Relaxed structures: Cmcm CaAg(001) on Pm-3m HfIr3(100)

2 cells of CaAg(001) on 3 of HfIr3(100), with [100] along [010]; the film is strained by +4.5% and −1.3% in the plane and −1.7% along its normal. The learned potential PET-MAD placed the film on the substrate, for up to three pairs of terminations. DFT then relaxed up to 6 Å on each side of the interface, with the rest of the substrate held and the rest of the film rigid, and the same atoms of each slab alone.

The interface (10 Ag, 10 Ca, 9 Hf and 27 Ir atoms), relaxed in r2SCAN+rVV10:
56
Lattice="3.926 0 0 0 11.778 0 0 0 34.56" pbc="T T F"
Ir 1.966 1.959 6.879
Hf 0.001 3.925 6.871
Ir 1.966 5.885 6.879
Hf 0.001 7.851 6.871
Ir 1.966 9.811 6.879
Hf 0.001 11.777 6.871
Ir 1.965 0 8.789
Ir 0.003 1.96 8.788
Ir 1.965 3.926 8.789
Ir 0.003 5.886 8.788
Ir 1.965 7.852 8.789
Ir 0.003 9.812 8.788
Hf 3.923 0.001 10.8
Ir 1.962 1.963 10.758
Hf 3.923 3.927 10.8
Ir 1.962 5.889 10.758
Hf 3.923 7.853 10.8
Ir 1.962 9.815 10.758
Ir 3.925 1.962 12.732
Ir 1.961 3.923 12.721
Ir 3.925 5.889 12.736
Ir 1.961 7.855 12.728
Ir 3.925 9.816 12.73
Ir 1.961 11.777 12.742
Ir 1.962 1.952 14.719
Hf 3.925 3.928 14.652
Ir 1.962 5.89 14.743
Hf 3.924 7.853 14.675
Ir 1.962 9.825 14.713
Hf 3.925 11.763 14.706
Ir 1.962 0.025 16.617
Ir 3.925 2.048 16.588
Ir 3.926 5.836 16.621
Ir 1.961 7.861 16.579
Ir 3.925 9.78 16.645
Ir 1.961 3.908 16.667
Ag 3.925 3.78 18.697
Ag 1.962 9.645 18.67
Ca 3.925 0.276 18.767
Ca 1.962 6.222 18.842
Ca 1.962 2.873 20.886
Ag 3.926 5.38 21.048
Ca 3.925 8.785 20.968
Ag 1.963 11.259 21.031
Ca 0.001 0.39 23.285
Ag 3.924 3.711 23.285
Ca 1.964 6.279 23.285
Ag 1.961 9.6 23.285
Ca 1.963 2.892 25.56
Ag 0.002 5.459 25.562
Ca 0 8.781 25.56
Ag 1.965 11.348 25.562
Ca 3.925 0.332 27.759
Ag 3.925 3.641 27.767
Ca 1.962 6.221 27.759
Ag 1.962 9.53 27.767

The strained slab of Cmcm CaAg(001) alone (10 Ag and 10 Ca atoms), relaxed in r2SCAN+rVV10:
20
Lattice="3.926 0 0 0 11.778 0 0 0 22.4" pbc="T T F"
Ca 0 0.249 6.738
Ag 3.925 3.578 6.726
Ca 1.963 6.137 6.738
Ag 1.963 9.467 6.726
Ca 1.962 2.821 8.939
Ag 0 5.371 8.921
Ca 3.925 8.71 8.939
Ag 1.963 11.26 8.921
Ca 0.001 0.323 11.205
Ag 3.924 3.644 11.206
Ca 1.964 6.212 11.205
Ag 1.961 9.533 11.206
Ca 1.963 2.825 13.48
Ag 0.002 5.392 13.482
Ca 0 8.714 13.48
Ag 1.965 11.281 13.482
Ca 3.925 0.265 15.679
Ag 3.925 3.574 15.687
Ca 1.961 6.154 15.679
Ag 1.962 9.463 15.687

The interface (10 Ag, 10 Ca, 9 Hf and 27 Ir atoms), relaxed in r2SCAN+rVV10:
56
Lattice="3.926 0 0 0 11.778 0 0 0 34.56" pbc="T T F"
Ir 0.002 1.965 6.705
Ir 1.967 3.92 6.705
Ir 0.002 5.891 6.705
Ir 1.967 7.846 6.705
Ir 0.002 9.817 6.705
Ir 1.967 11.772 6.705
Hf 0.002 0.002 8.596
Ir 1.964 1.962 8.554
Hf 0.002 3.928 8.596
Ir 1.964 5.888 8.554
Hf 0.002 7.854 8.596
Ir 1.964 9.814 8.554
Ir 0.003 1.962 10.541
Ir 1.964 3.924 10.541
Ir 0.003 5.888 10.541
Ir 1.964 7.85 10.541
Ir 0.003 9.814 10.541
Ir 1.964 11.776 10.541
Ir 1.965 1.966 12.494
Hf 0.001 3.926 12.496
Ir 1.965 5.884 12.505
Hf 0.001 7.846 12.493
Ir 1.965 9.807 12.491
Hf 0.001 11.776 12.483
Ir 0.001 1.967 14.479
Ir 1.964 3.928 14.484
Ir 0.001 5.879 14.489
Ir 1.964 7.841 14.488
Ir 0.001 9.808 14.467
Ir 1.964 11.77 14.457
Hf 0.002 7.882 16.312
Hf 0.001 11.756 16.294
Ir 1.964 1.925 16.429
Hf 0.001 3.9 16.382
Ir 1.964 5.886 16.486
Ir 1.964 9.851 16.499
Ag 1.961 3.731 18.632
Ag 3.924 9.764 18.62
Ca 1.961 0.468 19.004
Ca 3.919 6.163 18.972
Ca 1.959 8.811 21.006
Ca 3.921 2.921 21.092
Ag 1.958 5.364 21.13
Ag 3.922 11.267 21.117
Ca 1.959 0.415 23.393
Ag 1.957 3.736 23.393
Ca 3.922 6.304 23.393
Ag 3.92 9.625 23.393
Ca 3.922 2.917 25.667
Ag 1.96 5.484 25.67
Ca 1.959 8.806 25.667
Ag 3.923 11.373 25.67
Ca 1.957 0.357 27.866
Ag 1.958 3.666 27.875
Ca 3.92 6.246 27.866
Ag 3.921 9.555 27.875
